Relaxed point defects in Sr2HfSe4 (Pbca)

Each is one defect in a periodic cell, named by the atoms that it adds and removes. Nearby atoms may have rearranged, and its site needn't be the most stable one. Unless it was free, the lattice is the bulk crystal's, which may come from another functional.

Se in place of one Sr atom (Hf8Se33Sr15, charge +1, atomic moments summing to 0.7 μB), loosely relaxed in r2SCAN+rVV10:
56
Lattice="7.0251 -7.4732 0 -7.0251 -7.4732 0 0 0 -15.5257" pbc="T T T"
Hf 3.509 -11.191 -15.515
Hf -0.039 -7.489 -15.49
Se -4.863 -8.941 -15.088
Se 1.353 -5.258 -15.075
Se 1.348 -12.668 -15.007
Se 2.125 -8.969 -14.977
Sr -3.524 -6.855 -13.289
Sr 0.111 -3.143 -13.272
Sr -0.072 -10.615 -13.188
Sr 3.477 -6.831 -13.219
Se 6.466 -7.611 -12.952
Se -2.862 -3.882 -12.992
Se -3.073 -11.287 -12.883
Se -0.594 -7.607 -12.913
Se 0.793 -14.073 -10.772
Se 2.796 -7.65 -10.409
Se 0.882 -11.684 -10.343
Se -4.027 -7.569 -10.321
Se 0.322 -3.753 -10.346
Sr 3.892 -10.526 -10.142
Sr -0.102 -6.772 -10.044
Sr -3.734 -10.762 -9.933
Se -1.441 -9.052 -8.46
Se 5.677 -8.853 -8.251
Se 4.876 -5.279 -8.23
Se -2.219 -5.227 -8.19
Hf 3.467 -7.492 -7.895
Hf -0.118 -3.664 -7.707
Hf -0.028 -11.399 -7.64
Se 2.057 -9.793 -7.517
Hf -3.462 -7.53 -7.529
Se 1.339 -5.917 -7.389
Se -4.923 -9.692 -7.197
Se -5.619 -6.038 -7.145
Sr 0.259 -8.088 -5.514
Sr 3.423 -4.426 -5.491
Sr -3.554 -4.24 -5.495
Sr -0.232 -0.551 -5.492
Se -0.613 -11.065 -5.164
Se 3.749 -7.511 -5.199
Se -2.709 -7.294 -5.133
Se -0.583 -3.587 -5.139
Se -6.401 -7.272 -2.653
Se 3.002 -11.053 -2.573
Se 0.459 -7.433 -2.557
Se 2.933 -3.662 -2.579
Sr 0.039 -11.74 -2.25
Sr -3.435 -8.132 -2.312
Sr -0.065 -4.384 -2.273
Sr 3.433 -8.028 -2.22
Se -2.183 -5.996 -0.494
Se 4.901 -5.977 -0.451
Se -1.349 -2.193 -0.458
Se -1.382 -9.755 -0.417
Hf -6.968 -7.457 -0.119
Hf 3.497 -3.761 -0.006

Se in place of one Sr atom (Hf8Se33Sr15, charge +3, atomic moments summing to 0.6 μB), loosely relaxed in r2SCAN+rVV10:
56
Lattice="7.0251 -7.4732 0 -7.0251 -7.4732 0 0 0 -15.5257" pbc="T T T"
Hf -0.024 -7.516 -15.512
Hf -3.397 -3.676 -15.419
Se 2.129 -9.007 -15.06
Se -4.87 -8.863 -15.094
Se 1.277 -5.24 -15.115
Se 1.426 -12.594 -14.926
Sr -3.434 -6.861 -13.275
Sr 3.386 -6.836 -13.293
Sr 0.217 -2.99 -13.256
Sr -0.33 -10.708 -13.249
Se -3.397 -11.258 -12.861
Se -0.486 -7.65 -12.903
Se 6.466 -7.426 -12.875
Se -2.67 -3.908 -12.928
Se 0.755 -14.094 -10.881
Se 0.71 -11.669 -10.473
Se 2.821 -7.69 -10.454
Se -3.919 -7.636 -10.342
Sr 3.686 -10.658 -10.101
Sr -0.158 -6.936 -10.025
Se -0.135 -2.757 -9.973
Sr -3.794 -10.72 -9.91
Se -1.442 -9.141 -8.413
Se 4.843 -5.297 -8.338
Se -2.148 -5.298 -8.17
Se -1.225 -1.467 -8.131
Hf 3.39 -7.444 -7.979
Hf -0.014 -11.451 -7.745
Hf -3.51 -7.612 -7.612
Se 2.044 -9.793 -7.524
Se -5.642 -6.13 -7.414
Hf -0.127 -3.807 -7.416
Se 1.334 -5.997 -7.327
Se 2.176 -2.393 -7.105
Sr 0.014 -8.214 -5.55
Se 4.228 -7.708 -5.499
Sr -3.722 -4.316 -5.48
Sr 3.657 -4.556 -5.445
Sr 0.287 -0.596 -5.334
Se -0.404 -11.265 -5.184
Se -2.926 -7.357 -5.147
Se -0.755 -3.515 -5.037
Se 0.509 -7.527 -2.622
Se -6.347 -7.037 -2.585
Se 2.803 -3.597 -2.641
Se 3.251 -11.09 -2.532
Sr -3.441 -8.073 -2.262
Sr 3.551 -8.05 -2.276
Sr -0.176 -4.432 -2.243
Sr 0.256 -11.475 -2.15
Se -1.481 -9.72 -0.395
Se -2.153 -6.015 -0.443
Se 4.895 -5.897 -0.422
Se -1.284 -2.089 -0.369
Hf 0.109 -14.785 -0.116
Hf 3.38 -3.747 -0.103

Se in place of one Sr atom (Hf8Se33Sr15, charge -1, atomic moments summing to 0.6 μB), loosely relaxed in r2SCAN+rVV10:
56
Lattice="7.0251 -7.4732 0 -7.0251 -7.4732 0 0 0 -15.5257" pbc="T T T"
Hf -3.498 -3.819 -15.494
Hf 6.933 -7.522 -15.399
Se -4.91 -8.981 -15.082
Se 1.308 -5.272 -15.109
Se 1.334 -12.756 -14.997
Se 2.159 -9.049 -15.012
Sr -0.166 -10.68 -13.271
Sr -3.505 -6.972 -13.25
Sr 3.41 -6.889 -13.188
Sr 0.096 -3.16 -13.235
Se -0.506 -7.603 -13.009
Se -2.861 -4.001 -12.966
Se -3.167 -11.308 -12.939
Se 6.345 -7.693 -12.917
Se -0.114 -12.367 -10.437
Se 1.012 -10.2 -10.442
Se 2.731 -7.78 -10.289
Se -3.669 -7.626 -10.341
Se 0.38 -3.928 -10.315
Sr -2.897 -3.083 -10.106
Sr -3.65 -10.659 -9.994
Sr -0.293 -6.965 -10.013
Se 4.823 -5.259 -8.251
Se -1.227 -1.353 -8.268
Se -1.356 -9.134 -8.084
Se -2.157 -5.237 -8.083
Hf 0.158 -11.306 -7.964
Hf -3.49 -7.532 -7.751
Hf 3.559 -7.563 -7.739
Hf -0.039 -3.736 -7.636
Se -5.579 -6.052 -7.412
Se 2.121 -2.265 -7.257
Se 2.278 -9.83 -7.223
Se 1.358 -5.991 -7.232
Sr 0.126 -8.267 -5.469
Sr 3.626 -4.283 -5.51
Sr -0.034 -0.463 -5.522
Sr -3.627 -4.501 -5.41
Se -0.355 -11.344 -5.25
Se 4.012 -7.322 -5.161
Se -2.863 -7.473 -5.135
Se -0.685 -3.477 -5.124
Se 0.646 -7.457 -2.596
Se -6.62 -7.417 -2.562
Se 2.894 -3.638 -2.628
Se 2.943 -11.177 -2.548
Sr -0.015 -11.89 -2.284
Sr 3.627 -8.189 -2.283
Sr -3.654 -8.098 -2.302
Sr -0.066 -4.46 -2.344
Se -1.41 -9.786 -0.513
Se -2.174 -6.095 -0.54
Se 4.813 -6.015 -0.457
Se -1.348 -2.361 -0.492
Hf 3.431 -3.784 -0.056
Hf 0.002 -7.564 -0.049

Se in place of one Hf atom (Hf7Se33Sr16, charge +2), loosely relaxed in r2SCAN+rVV10:
56
Lattice="7.0251 -7.4732 0 -7.0251 -7.4732 0 0 0 -15.5257" pbc="T T T"
Hf -3.585 -11.082 -15.325
Se 1.433 -5.282 -15.26
Se 2.144 -9.122 -15.218
Se -0.131 -14.507 -15.116
Se -5.049 -9.066 -15.118
Se 1.565 -12.896 -14.199
Sr -0.134 -3.322 -13.448
Sr -3.198 -7.367 -13.293
Sr 3.151 -6.895 -13.228
Sr 0.038 -10.481 -13.093
Se 6.061 -7.827 -13.004
Se -3.126 -4.1 -13.007
Se -0.153 -7.416 -12.901
Se -2.941 -11.411 -12.838
Se 0.822 -11.312 -10.37
Se -4.116 -7.69 -10.433
Se 0.223 -3.762 -10.411
Se 3.115 -7.493 -10.315
Sr -0.025 -14.267 -10.169
Sr -3.787 -10.737 -9.999
Sr 3.769 -10.525 -10.038
Sr 0.108 -6.821 -9.946
Se -1.385 -8.987 -8.374
Se -2.065 -12.618 -8.298
Se -2.162 -5.262 -8.163
Se -1.257 -1.36 -8.174
Hf 0.092 -11.146 -7.9
Hf -3.551 -7.504 -7.885
Hf 3.612 -7.406 -7.694
Hf -0.079 -3.694 -7.687
Se 1.358 -13.472 -7.397
Se 2.239 -9.629 -7.311
Se 1.453 -5.862 -7.261
Se 2.088 -2.251 -7.3
Sr -0.088 -8.001 -5.674
Sr 3.711 -4.179 -5.588
Sr -3.697 -4.449 -5.516
Sr 0.149 -0.49 -5.428
Se -0.33 -11.037 -5.285
Se -3.099 -7.51 -5.219
Se 4.208 -7.197 -5.116
Se -0.741 -3.49 -5.141
Se 0.421 -7.622 -2.675
Se 3.244 -3.777 -2.556
Se 2.482 -11.968 -2.466
Sr -0.556 -11.379 -2.395
Se -5.93 -6.468 -2.431
Sr 0.121 -4.51 -2.435
Sr -3.347 -8.148 -2.281
Sr 3.456 -7.864 -2.276
Se -1.604 -2.46 -0.977
Se -2.079 -6.081 -0.453
Se 4.958 -5.858 -0.487
Se -1.454 -9.617 -0.144
Hf 0.065 -7.513 -0.046
Hf -3.48 -3.872 -0.024

Se in place of one Hf atom (Hf7Se33Sr16, charge -2), loosely relaxed in r2SCAN+rVV10:
56
Lattice="7.0251 -7.4732 0 -7.0251 -7.4732 0 0 0 -15.5257" pbc="T T T"
Hf -3.315 -3.867 -15.41
Se 2.314 -9.02 -15.063
Se -4.997 -8.79 -15.092
Se 1.283 -5.117 -15.101
Se 1.627 -12.62 -14.765
Sr 0.003 -10.623 -13.307
Sr -3.303 -7.007 -13.311
Sr 3.173 -6.697 -13.258
Sr 0.096 -2.897 -13.281
Se -3.041 -11.177 -12.95
Se 6.092 -7.422 -12.992
Se -0.267 -7.6 -12.95
Se -2.611 -4.063 -12.813
Se -4.052 -7.608 -10.36
Se 0.475 -11.292 -10.343
Se 2.906 -7.575 -10.337
Se 0.661 -3.845 -10.343
Sr -0.013 -14.286 -10.169
Sr 3.478 -10.604 -10.14
Sr -0.058 -6.822 -10.073
Sr -3.42 -10.586 -10.033
Se -1.356 -1.472 -8.363
Se -2.168 -5.196 -8.295
Se -1.326 -8.94 -8.211
Se 4.859 -5.237 -8.205
Hf 3.484 -7.495 -7.785
Hf 0.016 -3.732 -7.804
Hf -0.017 -11.236 -7.703
Hf -3.489 -7.482 -7.748
Se 1.367 -13.485 -7.341
Se 2.154 -9.768 -7.33
Se -4.833 -9.739 -7.238
Se 1.318 -6.002 -7.25
Sr -0.085 -0.582 -5.585
Sr -3.554 -4.359 -5.486
Sr 0.09 -8.161 -5.394
Sr 3.519 -4.402 -5.377
Se 3.964 -7.455 -5.217
Se -2.896 -7.338 -5.17
Se -0.611 -3.574 -5.247
Se -0.507 -11.162 -5.12
Se 0.087 -14.842 -2.726
Se 3.048 -11.382 -2.577
Se 0.94 -7.448 -2.599
Se 2.825 -3.387 -2.62
Sr -0.055 -4.556 -2.4
Sr -3.962 -7.792 -2.278
Sr 3.986 -8.396 -2.241
Sr 0.135 -11.947 -1.935
Se 4.402 -5.852 -0.681
Se -1.336 -9.702 -0.493
Se -2.069 -6.222 -0.521
Se -1.2 -2.69 -0.503
Hf 0.183 -7.51 -0.093
Hf -3.656 -10.878 0.001
Se 6.327 -7.116 -0.034

Se in place of one Hf atom (Hf7Se33Sr16, charge +1, atomic moments summing to 0.6 μB), loosely relaxed in r2SCAN+rVV10:
56
Lattice="7.0251 -7.4732 0 -7.0251 -7.4732 0 0 0 -15.5257" pbc="T T T"
Hf -3.549 -11.072 -15.328
Se -0.129 -14.528 -15.239
Se 2.202 -9.056 -15.155
Se 1.431 -5.237 -15.193
Se -4.988 -9.041 -15.037
Se 1.56 -12.867 -14.324
Sr -0.179 -3.26 -13.444
Sr -3.197 -7.262 -13.286
Sr 3.206 -6.864 -13.222
Sr 0.1 -10.474 -13.119
Se 6.121 -7.758 -13.005
Se -3.185 -4.081 -13.024
Se -0.17 -7.422 -12.915
Se -2.862 -11.4 -12.84
Se 0.795 -11.322 -10.356
Se -4.091 -7.659 -10.41
Se 0.238 -3.753 -10.4
Se 3.069 -7.518 -10.309
Sr -0.017 -14.279 -10.166
Sr 3.746 -10.542 -10.054
Sr -3.764 -10.701 -10.019
Sr 0.073 -6.807 -9.966
Se -1.379 -8.975 -8.356
Se -2.093 -12.624 -8.302
Se -1.282 -1.364 -8.188
Se -2.181 -5.242 -8.146
Hf 0.073 -11.16 -7.881
Hf -3.544 -7.494 -7.843
Hf 3.585 -7.418 -7.701
Hf -0.091 -3.68 -7.673
Se 1.344 -13.48 -7.373
Se 2.235 -9.66 -7.292
Se 1.42 -5.869 -7.264
Se 2.092 -2.253 -7.297
Sr -0.059 -8.021 -5.629
Sr 3.662 -4.199 -5.566
Sr -3.725 -4.46 -5.444
Sr 0.118 -0.506 -5.401
Se -0.387 -11.043 -5.284
Se -3.058 -7.496 -5.201
Se 4.174 -7.2 -5.131
Se -0.754 -3.502 -5.126
Se 0.55 -7.53 -2.672
Se 3.219 -3.704 -2.561
Se 2.502 -11.57 -2.485
Se -6.172 -6.779 -2.547
Sr -0.572 -11.592 -2.403
Sr 0.169 -4.47 -2.399
Sr 3.526 -8.207 -2.348
Sr -3.46 -8.117 -2.248
Se -1.444 -2.462 -0.789
Se -2.063 -6.073 -0.502
Se 4.843 -5.981 -0.501
Se -1.376 -9.659 -0.228
Hf 0.117 -7.513 -0.08
Hf -3.462 -3.856 -0.119

Se in place of one Hf atom (Hf7Se33Sr16, charge -1, atomic moments summing to 0.7 μB), loosely relaxed in r2SCAN+rVV10:
56
Lattice="7.0251 -7.4732 0 -7.0251 -7.4732 0 0 0 -15.5257" pbc="T T T"
Hf -3.562 -11.003 -15.405
Se 6.599 -7.351 -15.341
Se 2.239 -8.95 -15.112
Se 1.365 -5.149 -15.114
Se -4.963 -8.93 -14.98
Se 1.399 -12.638 -14.907
Sr 0.113 -10.499 -13.264
Sr -3.366 -6.92 -13.328
Sr -0.081 -3.131 -13.311
Sr 3.192 -6.768 -13.219
Se -0.333 -7.466 -12.971
Se -2.862 -11.312 -12.902
Se 6.107 -7.645 -12.911
Se -2.956 -3.935 -12.921
Se -4.014 -7.577 -10.378
Se 0.575 -3.842 -10.374
Se 0.548 -11.291 -10.346
Se 2.922 -7.595 -10.336
Sr 0.036 -14.291 -10.12
Sr 3.533 -10.605 -10.09
Sr -3.49 -10.581 -10.048
Sr -0.034 -6.84 -10.043
Se 4.881 -5.217 -8.261
Se -1.335 -1.461 -8.319
Se -1.338 -8.949 -8.229
Se -2.159 -5.211 -8.243
Hf 0.014 -11.209 -7.752
Hf -3.491 -7.479 -7.758
Hf 3.518 -7.472 -7.783
Hf 0.007 -3.729 -7.789
Se 1.377 -13.47 -7.334
Se -4.856 -9.734 -7.283
Se 2.177 -9.74 -7.295
Se 1.351 -5.983 -7.264
Sr -3.545 -4.372 -5.47
Sr 3.54 -4.351 -5.454
Sr -0.019 -0.57 -5.53
Sr 0.041 -8.121 -5.439
Se -0.511 -11.137 -5.171
Se -2.957 -7.377 -5.158
Se 4.037 -7.37 -5.227
Se -0.584 -3.577 -5.214
Se 2.848 -11.203 -2.621
Se -6.795 -7.441 -2.639
Se 0.834 -7.348 -2.632
Se 3.095 -3.602 -2.549
Sr 0.107 -4.385 -2.359
Sr 3.846 -8.274 -2.334
Sr -0.075 -11.923 -2.175
Sr -3.831 -7.987 -2.235
Se -2.114 -6.085 -0.579
Se -1.348 -9.658 -0.466
Se 4.693 -5.977 -0.495
Se -1.357 -2.566 -0.535
Hf 0.1 -7.47 -0.133
Hf -3.527 -3.811 -0.04

Sr in place of one Hf atom (Hf7Se32Sr17, charge -2), relaxed in r2SCAN+rVV10:
56
Lattice="7.0251 -7.4732 0 -7.0251 -7.4732 0 0 0 -15.5257" pbc="T T T"
Sr -0.004 -0.003 -15.52
Se 1.383 -12.512 -14.97
Se 2.184 -8.908 -15.033
Se 1.318 -5.212 -15.036
Se -4.69 -9.026 -14.926
Sr -3.559 -6.81 -13.252
Sr 0.022 -3.097 -13.263
Sr 0.008 -10.536 -13.228
Sr 3.56 -6.869 -13.244
Se -2.89 -11.407 -12.898
Se -0.592 -7.559 -12.938
Se -2.902 -3.862 -12.921
Se 6.348 -7.737 -12.614
Se 0.592 -11.326 -10.327
Se -3.971 -7.573 -10.325
Se 2.814 -7.581 -10.333
Se 0.585 -3.862 -10.337
Sr -3.476 -10.593 -10.069
Sr 3.558 -10.544 -10.104
Sr -0.12 -6.824 -10.072
Sr 0.085 -14.329 -9.982
Se -1.324 -8.966 -8.25
Se -2.185 -5.182 -8.253
Se 4.87 -5.232 -8.25
Se -1.386 -1.478 -8.295
Hf 0.013 -11.218 -7.751
Hf 3.472 -7.472 -7.807
Hf -0.013 -3.733 -7.779
Hf -3.472 -7.478 -7.721
Se 2.182 -9.766 -7.274
Se -4.872 -9.716 -7.281
Se 1.324 -5.985 -7.275
Se -5.637 -5.999 -7.235
Sr 0.117 -8.124 -5.453
Sr 3.475 -4.355 -5.46
Sr -0.086 -0.618 -5.547
Sr -3.557 -4.403 -5.425
Se -0.586 -11.088 -5.193
Se -2.819 -7.369 -5.193
Se 3.97 -7.375 -5.205
Se -0.592 -3.622 -5.202
Se -6.366 -7.225 -2.906
Se 2.89 -11.09 -2.609
Se 0.601 -7.383 -2.591
Se 2.901 -3.542 -2.629
Sr -0.032 -11.86 -2.266
Sr -3.571 -8.077 -2.28
Sr 3.566 -8.144 -2.281
Sr 0.001 -4.406 -2.302
Se 4.685 -5.927 -0.599
Se -1.386 -2.44 -0.559
Se -1.317 -9.735 -0.494
Se -2.181 -6.04 -0.5
Hf -3.51 -11.21 0.001
Hf 0.002 -7.474 -0.003
Hf -3.514 -3.739 -0.004

Sr in place of one Hf atom (Hf7Se32Sr17, charge -1, atomic moments summing to 0.6 μB), relaxed in r2SCAN+rVV10:
56
Lattice="7.0251 -7.4732 0 -7.0251 -7.4732 0 0 0 -15.5257" pbc="T T T"
Sr -0.004 -0.005 -15.511
Se 2.18 -8.911 -15.056
Se 1.323 -5.207 -15.082
Se 1.382 -12.518 -14.928
Se -4.697 -9.031 -14.877
Sr 0.021 -3.147 -13.27
Sr 0.028 -10.501 -13.203
Sr -3.483 -6.805 -13.241
Sr 3.431 -6.843 -13.235
Se -2.895 -11.388 -12.914
Se -0.523 -7.518 -12.933
Se -2.922 -3.826 -12.933
Se 6.208 -7.794 -12.625
Se 0.591 -11.348 -10.337
Se -3.957 -7.574 -10.344
Se 2.819 -7.583 -10.329
Se 0.562 -3.841 -10.343
Sr 3.553 -10.552 -10.086
Sr 0.094 -14.351 -9.992
Sr -3.493 -10.6 -10.049
Sr -0.119 -6.819 -10.044
Se 5.635 -8.942 -8.281
Se -1.328 -8.98 -8.247
Se -2.18 -5.183 -8.239
Se 4.874 -5.24 -8.249
Hf 0.019 -11.23 -7.761
Hf 3.472 -7.467 -7.801
Hf -0.019 -3.72 -7.769
Hf -3.471 -7.482 -7.726
Se 2.178 -9.765 -7.289
Se -4.876 -9.708 -7.282
Se 1.328 -5.97 -7.28
Se -5.634 -6.007 -7.245
Sr 0.119 -8.13 -5.48
Sr 3.491 -4.347 -5.481
Sr -0.093 -0.597 -5.532
Sr -3.552 -4.394 -5.444
Se -0.563 -11.111 -5.187
Se -2.82 -7.365 -5.199
Se 3.958 -7.372 -5.188
Se -0.59 -3.6 -5.194
Se -6.254 -7.203 -2.877
Se 2.902 -11.114 -2.604
Se 0.543 -7.413 -2.6
Se 2.902 -3.555 -2.616
Sr -0.026 -11.831 -2.263
Sr -3.456 -8.093 -2.295
Sr 3.507 -8.144 -2.288
Sr -0.025 -4.432 -2.327
Se 4.702 -5.921 -0.629
Se -1.383 -2.434 -0.584
Se -1.319 -9.741 -0.462
Se -2.178 -6.037 -0.481
Hf -3.51 -11.211 -0.007
Hf 0.004 -7.474 -0.009
Hf -3.515 -3.74 -0.014

Hf in place of one Sr atom (Hf9Se32Sr15, charge +2), relaxed in r2SCAN+rVV10:
56
Lattice="7.0251 -7.4732 0 -7.0251 -7.4732 0 0 0 -15.5257" pbc="T T T"
Hf 3.464 -11.135 -15.493
Hf -0.151 -7.457 -15.412
Se -4.936 -8.857 -15.072
Se 1.277 -12.638 -15.034
Se 2.036 -8.94 -14.97
Se 1.254 -5.237 -15.044
Sr -0.187 -10.668 -13.164
Sr 3.579 -6.903 -13.207
Sr -3.719 -6.77 -13.165
Sr 0.086 -2.964 -13.228
Se -2.877 -3.8 -12.989
Se -3.202 -11.303 -12.909
Se -0.787 -7.661 -12.882
Se 6.526 -7.405 -12.249
Se 0.805 -11.716 -10.383
Se 2.81 -7.687 -10.384
Se 0.34 -3.838 -10.357
Se -4.408 -7.709 -10.252
Sr 3.799 -10.577 -10.128
Sr -0.053 -6.831 -10.084
Sr -3.712 -10.755 -9.998
Hf 0.2 -14.24 -9.908
Se -1.964 -12.849 -8.524
Se -1.368 -9.075 -8.436
Se -1.162 -1.28 -8.419
Se -2.187 -5.298 -8.24
Hf 3.52 -7.511 -7.881
Hf 0.083 -11.266 -7.806
Hf -0.004 -3.761 -7.754
Hf -3.443 -7.569 -7.7
Se 2.243 -9.809 -7.415
Se 1.447 -5.931 -7.368
Se -5.692 -6.117 -7.319
Se 2.154 -2.326 -7.21
Sr 0.14 -8.086 -5.554
Sr 3.563 -4.396 -5.464
Sr -0.116 -0.646 -5.502
Sr -3.627 -4.419 -5.448
Se -0.476 -11.14 -5.266
Se -2.876 -7.434 -5.209
Se 3.934 -7.431 -5.237
Se -0.692 -3.624 -5.24
Se -6.291 -7.115 -2.766
Se 3.036 -10.982 -2.572
Se 0.289 -7.48 -2.569
Se 2.853 -3.662 -2.584
Sr 0.049 -11.548 -2.263
Sr -3.346 -8.13 -2.305
Sr -0.179 -4.386 -2.283
Sr 3.31 -7.93 -2.219
Se -1.482 -9.744 -0.363
Hf -6.93 -7.395 -0.387
Se -2.264 -5.958 -0.437
Se 4.901 -5.96 -0.41
Se -1.384 -2.088 -0.439
Hf 3.401 -3.769 -0.007

Hf in place of one Sr atom (Hf9Se32Sr15, charge +1, atomic moments summing to 0.7 μB), relaxed in r2SCAN+rVV10:
56
Lattice="7.0251 -7.4732 0 -7.0251 -7.4732 0 0 0 -15.5257" pbc="T T T"
Hf 3.472 -11.132 -15.494
Hf -0.145 -7.456 -15.406
Se -4.922 -8.85 -15.071
Se 1.278 -12.635 -15.036
Se 2.05 -8.929 -14.965
Se 1.25 -5.229 -15.036
Sr -0.183 -10.659 -13.157
Sr 3.616 -6.906 -13.186
Sr 0.089 -2.93 -13.203
Sr -3.74 -6.762 -13.142
Se -2.873 -3.798 -12.99
Se -3.197 -11.3 -12.904
Se -0.802 -7.654 -12.883
Se 6.54 -7.393 -12.228
Se 0.821 -11.699 -10.417
Se 2.789 -7.695 -10.406
Se 0.337 -3.866 -10.37
Se -4.421 -7.727 -10.264
Sr 3.793 -10.568 -10.104
Sr -0.063 -6.85 -10.055
Sr -3.729 -10.77 -9.951
Hf 0.199 -14.205 -9.839
Se 5.047 -5.386 -8.523
Se -1.396 -9.086 -8.418
Se -1.154 -1.297 -8.42
Se -2.188 -5.305 -8.235
Hf 3.52 -7.499 -7.89
Hf 0.085 -11.257 -7.838
Hf -3.463 -7.577 -7.712
Hf -0.019 -3.782 -7.747
Se 2.224 -9.776 -7.429
Se 1.447 -5.911 -7.372
Se -5.686 -6.119 -7.333
Se 2.141 -2.316 -7.182
Sr 0.123 -8.107 -5.604
Sr -3.645 -4.405 -5.486
Sr 3.594 -4.402 -5.507
Sr -0.116 -0.642 -5.533
Se -0.458 -11.157 -5.251
Se -2.873 -7.415 -5.199
Se 3.948 -7.429 -5.22
Se -0.71 -3.616 -5.219
Se -6.288 -7.129 -2.76
Se 3.036 -10.984 -2.571
Se 0.29 -7.485 -2.568
Se 2.864 -3.677 -2.587
Sr 0.049 -11.555 -2.282
Sr -3.33 -8.143 -2.323
Sr -0.173 -4.395 -2.297
Sr 3.311 -7.933 -2.239
Se -1.47 -9.751 -0.37
Hf -6.925 -7.398 -0.379
Se -2.266 -5.961 -0.44
Se 4.902 -5.965 -0.414
Se -1.375 -2.094 -0.446
Hf 3.406 -3.767 -0.003
